Relaxed surfaces of AlOTi3 (Pm-3m)

Miller indices refer to the conventional cell with roughly a = 4.1 Å. A slab's termination, or an adsorbate's site, needn't be the most stable one. Unless it was free, the lattice is the bulk crystal's, which may come from another functional.

A (100) slab (2 Al, 2 O and 6 Ti atoms), relaxed in RPBE with the first 5 atoms held:
10
Lattice="4.1556 0 0 0 4.1556 0 0 0 20.9335" pbc="T T F"
O 2.078 2.078 5.93
Ti 2.078 0 6.373
Ti 0 2.078 6.373
Al 0 0 8.178
Ti 2.078 2.078 8.178
Ti 2.078 0 10.222
Ti 0 2.078 10.222
O 2.078 2.078 10.256
Al 0 0 12.277
Ti 2.078 2.078 12.299

A (100) slab with H added as an adsorbate (4 Al, 1 H, 4 O and 12 Ti atoms), relaxed in RPBE with the first 10 atoms held:
21
Lattice="4.1556 4.1556 0 -4.1556 4.1556 0 0 0 20.9335" pbc="T T F"
O -2.078 2.078 5.93
O 2.078 2.078 5.93
Ti 0 2.078 6.373
Ti -2.078 4.156 6.373
Ti 2.078 4.156 6.373
Ti 0 6.233 6.373
Al 0 0 8.178
Ti -2.078 2.078 8.178
Ti 2.078 2.078 8.178
Al 0 4.156 8.178
Ti -1.949 4.156 10.192
Ti -0.007 1.945 10.278
O 2.074 2.076 10.257
Ti 1.913 4.156 10.276
O 2.074 6.235 10.257
Ti -0.007 6.366 10.278
Al 3.963 4.156 12.19
Ti -2.149 2.472 12.293
Al 0.056 4.156 12.287
Ti -2.149 5.839 12.293
H -2.814 4.156 13.292

A (100) slab with H added as an adsorbate (4 Al, 1 H, 4 O and 12 Ti atoms), relaxed in RPBE with the first 10 atoms held:
21
Lattice="4.1556 4.1556 0 -4.1556 4.1556 0 0 0 20.9335" pbc="T T F"
Al 0 0 6.134
Ti -2.078 2.078 6.119
Ti 2.078 2.078 6.119
Al 0 4.156 6.134
O -2.078 2.078 8.178
Ti 0 2.078 8.178
O 2.078 2.078 8.178
Ti -2.078 4.156 8.178
Ti 2.078 4.156 8.178
Ti 0 6.233 8.178
Al 0 0 10.14
Ti -2.078 2.078 10.246
Ti 2.078 2.078 10.246
Al 0 4.156 10.217
Ti 0 2.063 12.03
Ti -2.092 4.156 12.031
Ti 2.092 4.156 12.03
Ti 0 6.248 12.031
O -2.078 2.078 12.479
O 2.078 2.078 12.479
H 0 0 12.751

A (100) slab with H added as an adsorbate (4 Al, 1 H, 4 O and 12 Ti atoms), relaxed in RPBE with the first 10 atoms held:
21
Lattice="4.1556 4.1556 0 -4.1556 4.1556 0 0 0 20.9335" pbc="T T F"
O -2.078 2.078 5.93
O 2.078 2.078 5.93
Ti 0 2.078 6.373
Ti -2.078 4.156 6.373
Ti 2.078 4.156 6.373
Ti 0 6.233 6.373
Al 0 0 8.178
Ti -2.078 2.078 8.178
Ti 2.078 2.078 8.178
Al 0 4.156 8.178
Ti 0 2.077 10.244
Ti -2.078 4.154 10.171
Ti 2.078 4.154 10.192
Ti 0 6.232 10.244
O -2.078 2.088 10.274
O -2.078 6.221 10.275
Al 0.129 4.154 12.178
Al 4.026 4.154 12.178
Ti -2.078 2.502 12.299
Ti -2.078 5.807 12.3
H -2.078 4.153 13.36

A (100) slab with H added as an adsorbate (4 Al, 1 H, 4 O and 12 Ti atoms), relaxed in RPBE with the first 10 atoms held:
21
Lattice="4.1556 4.1556 0 -4.1556 4.1556 0 0 0 20.9335" pbc="T T F"
O -2.078 2.078 5.93
O 2.078 2.078 5.93
Ti 0 2.078 6.373
Ti -2.078 4.156 6.373
Ti 2.078 4.156 6.373
Ti 0 6.233 6.373
Al 0 0 8.178
Ti -2.078 2.078 8.178
Ti 2.078 2.078 8.178
Al 0 4.156 8.178
O -2.078 2.078 10.226
O 2.078 2.078 10.226
Ti 0 2.056 10.251
Ti -2.1 4.156 10.251
Ti 2.1 4.156 10.251
Ti 0 6.255 10.251
Al 0 0 12.2
Ti -2.078 2.078 12.258
Ti 2.078 2.078 12.258
Al 0 4.156 12.272
H 0 0 13.86

A (100) slab (4 Al, 4 O and 12 Ti atoms), relaxed in RPBE with the first 10 atoms held:
20
Lattice="4.1556 4.1556 0 -4.1556 4.1556 0 0 0 20.9335" pbc="T T F"
O -2.078 2.078 5.93
O 2.078 2.078 5.93
Ti 0 2.078 6.373
Ti -2.078 4.156 6.373
Ti 2.078 4.156 6.373
Ti 0 6.233 6.373
Al 0 0 8.178
Ti -2.078 2.078 8.178
Ti 2.078 2.078 8.178
Al 0 4.156 8.178
Ti 0.002 2.078 10.217
Ti -2.087 4.156 10.217
Ti 2.07 4.156 10.217
Ti 0.002 6.234 10.217
O -2.074 2.078 10.258
O -2.074 6.233 10.258
Ti 2.055 2.076 12.298
Al -0.008 4.156 12.276
Al 4.146 4.156 12.277
Ti 2.055 6.235 12.298
